Relaxed structures: P63/mmc Ti(10-11) on R-3m CdCN2(01-12)

5 cells of Ti(10-11) on 4 of CdCN2(01-12), with [4-51-3] along [4-1-3-1]; the film is strained by −0.3% and −3.5% in the plane and +2.3% along its normal. The learned potential PET-MAD placed the film on the substrate, for up to three pairs of terminations. DFT then relaxed up to 6 Å on each side of the interface, with the rest of the substrate held and the rest of the film rigid, and the same atoms of each slab alone.

The interface (C28Cd28N56Ti60), relaxed in r2SCAN+rVV10:
172
Lattice="7.0657 5.2726 0 -7.0657 5.2726 0 0 0 44.8" pbc="T T F"
N -1.763 1.879 6.856
N 1.77 1.879 6.856
N -1.763 7.151 6.856
N 1.77 7.151 6.856
C -5.296 5.977 7.168
C -1.764 5.977 7.168
C 1.769 5.977 7.168
C 5.302 5.977 7.168
Cd -3.53 3.27 7.254
Cd 0.003 3.27 7.254
Cd 3.536 3.27 7.254
Cd 0.003 8.543 7.254
N -5.297 4.783 7.505
N -1.764 4.783 7.505
N 1.769 4.783 7.505
N 5.302 4.783 7.505
N -3.534 3.132 9.607
N -0.001 3.132 9.607
N 3.532 3.132 9.607
N -0.001 8.405 9.607
Cd -5.3 4.621 9.944
Cd -1.767 4.621 9.944
Cd 1.765 4.621 9.944
Cd 5.298 4.621 9.944
C 0 1.978 10.014
C -3.533 7.251 10.014
C 0 7.251 10.014
C 3.533 7.251 10.014
N 0.001 0.822 10.422
N -3.532 6.095 10.422
N 0.001 6.094 10.422
N 3.534 6.095 10.422
N -5.299 4.309 12.304
N -1.766 4.309 12.304
N 1.766 4.309 12.304
N 5.299 4.309 12.304
Cd 0 0.538 12.78
C -1.766 3.175 12.78
C 1.766 3.175 12.78
Cd -3.533 5.811 12.78
Cd 0 5.811 12.78
Cd 3.533 5.811 12.78
C -1.766 8.447 12.78
C 1.766 8.447 12.78
N -1.766 2.04 13.256
N 1.766 2.04 13.256
N -1.766 7.313 13.256
N 1.766 7.313 13.256
N 0 0.22 15.126
N -3.533 5.492 15.126
N 0 5.492 15.126
N 3.533 5.492 15.126
Cd -1.766 1.722 15.601
Cd 1.766 1.722 15.601
C -3.533 4.358 15.601
C 0 4.358 15.601
C 3.533 4.358 15.601
Cd -1.766 6.994 15.601
Cd 1.766 6.994 15.601
C 0 9.631 15.601
N -3.533 3.224 16.077
N 0 3.224 16.077
N 3.533 3.224 16.077
N 0 8.496 16.077
N -1.766 1.403 17.947
N 1.766 1.403 17.947
N -1.766 6.676 17.947
N 1.766 6.676 17.947
Cd -3.533 2.905 18.423
Cd 0 2.905 18.423
Cd 3.533 2.905 18.423
C -5.299 5.542 18.423
C -1.766 5.542 18.423
C 1.766 5.542 18.423
C 5.299 5.542 18.423
Cd 0 8.178 18.423
N -5.299 4.407 18.899
N -1.766 4.407 18.899
N 1.766 4.407 18.899
N 5.299 4.407 18.899
N 0 2.514 20.673
N -3.532 7.763 20.712
N 0.001 7.787 20.674
N 3.533 7.806 20.699
C 0.007 1.42 21.205
Cd -5.305 4.069 21.236
Cd -1.759 4.069 21.235
C -0.005 6.693 21.206
Cd 1.784 4.104 21.256
Cd 5.283 4.104 21.256
C -3.532 6.679 21.271
C 3.533 6.723 21.263
N 0.012 0.321 21.784
N -3.532 5.575 21.845
N -0.011 5.593 21.784
N 3.534 5.648 21.881
N 1.727 3.014 23.213
N -1.726 8.286 23.214
N -1.684 3.036 23.268
N 1.685 8.307 23.268
Cd 0.184 0.64 24.063
Cd -3.529 5.517 24.147
Cd -0.178 5.912 24.064
Cd 3.535 6.281 24.187
C -1.247 3.15 24.372
C 1.95 3.168 24.369
C -1.945 8.441 24.37
C 1.25 8.422 24.373
N -0.836 3.227 25.573
N 2.112 3.253 25.627
N -2.105 8.526 25.628
N 0.842 8.5 25.575
Ti -4.945 4.692 26.621
Ti -2.107 4.693 26.622
Ti 0.691 4.66 26.559
Ti 3.541 4.682 26.611
Ti -0.675 9.933 26.559
Ti 0.66 1.955 26.707
Ti -0.662 7.227 26.709
Ti -3.534 7.278 26.742
Ti -2.147 1.905 26.787
Ti 2.147 7.176 26.786
Ti -3.533 3.519 28.79
Ti -0.7 0.75 28.897
Ti -0.72 3.496 28.924
Ti 2.122 3.519 28.922
Ti 0.697 6.023 28.896
Ti -4.96 6.077 28.895
Ti -2.109 6.077 28.898
Ti -2.124 8.791 28.921
Ti 0.718 8.768 28.923
Ti 3.531 6.042 28.983
Ti -2.108 2.277 31.093
Ti 0.704 2.275 31.099
Ti -3.535 7.526 31.095
Ti -0.708 7.548 31.1
Ti 2.104 7.55 31.093
Ti -6.358 4.76 31.358
Ti -3.532 4.76 31.358
Ti -0.706 4.76 31.358
Ti 2.12 4.76 31.358
Ti 4.947 4.76 31.358
Ti -0.711 1.06 33.347
Ti -4.95 6.333 33.347
Ti -2.124 6.333 33.347
Ti 0.702 6.333 33.347
Ti 3.529 6.333 33.347
Ti -2.114 3.539 33.594
Ti 0.712 3.539 33.594
Ti 3.539 3.539 33.594
Ti -0.701 8.812 33.594
Ti 2.125 8.812 33.594
Ti -6.359 5.084 35.625
Ti -3.533 5.084 35.625
Ti -0.706 5.084 35.625
Ti 2.12 5.084 35.625
Ti 4.946 5.084 35.625
Ti -0.694 2.3 35.947
Ti 2.132 2.3 35.947
Ti -2.108 7.572 35.947
Ti 0.719 7.572 35.947
Ti 3.545 7.572 35.947
Ti -4.947 3.903 37.761
Ti -2.121 3.903 37.761
Ti 0.706 3.903 37.761
Ti 3.532 3.903 37.761
Ti -0.708 9.175 37.761
Ti 0.717 1.126 38.017
Ti -3.523 6.399 38.017
Ti -0.696 6.399 38.017
Ti 2.13 6.399 38.017
Ti 4.956 6.399 38.017

The strained slab of P63/mmc Ti(10-11) alone (Ti60), relaxed in r2SCAN+rVV10:
60
Lattice="7.0657 5.2726 0 -7.0657 5.2726 0 0 0 25.6" pbc="T T F"
Ti -4.947 4.637 7.084
Ti -2.121 4.638 7.085
Ti 0.706 4.637 7.085
Ti 3.531 4.638 7.085
Ti -0.708 9.911 7.085
Ti -2.123 1.812 7.371
Ti 0.703 1.811 7.372
Ti -3.536 7.083 7.372
Ti -0.71 7.084 7.371
Ti 2.117 7.084 7.372
Ti -3.535 3.461 9.228
Ti -0.708 3.461 9.228
Ti 2.118 3.46 9.229
Ti -2.122 8.733 9.229
Ti 0.705 8.733 9.228
Ti -0.71 0.677 9.498
Ti -4.95 5.949 9.499
Ti 0.703 5.95 9.498
Ti -2.123 5.95 9.498
Ti 3.529 5.95 9.498
Ti -2.124 2.188 11.541
Ti 0.702 2.188 11.541
Ti -3.537 7.461 11.541
Ti -0.711 7.461 11.541
Ti 2.116 7.461 11.542
Ti -3.535 4.668 11.805
Ti -0.709 4.668 11.805
Ti 2.117 4.668 11.805
Ti 4.943 4.668 11.805
Ti 0.704 9.941 11.805
Ti -0.714 0.969 13.795
Ti -4.954 6.241 13.795
Ti -2.127 6.241 13.795
Ti 0.699 6.241 13.795
Ti 3.525 6.241 13.795
Ti -2.117 3.448 14.041
Ti 0.709 3.448 14.041
Ti 3.535 3.448 14.041
Ti -0.704 8.72 14.041
Ti 2.122 8.72 14.041
Ti -6.362 4.992 16.072
Ti -3.536 4.992 16.072
Ti -0.71 4.992 16.072
Ti 2.117 4.992 16.072
Ti 4.943 4.992 16.072
Ti -0.698 2.208 16.394
Ti 2.128 2.208 16.394
Ti -2.111 7.48 16.394
Ti 0.715 7.48 16.394
Ti 3.542 7.48 16.394
Ti -4.95 3.811 18.209
Ti -2.124 3.811 18.209
Ti 0.702 3.811 18.209
Ti 3.529 3.811 18.209
Ti -0.711 9.083 18.209
Ti 0.713 1.034 18.464
Ti -3.526 6.307 18.464
Ti -0.7 6.307 18.464
Ti 2.127 6.307 18.464
Ti 4.953 6.307 18.464
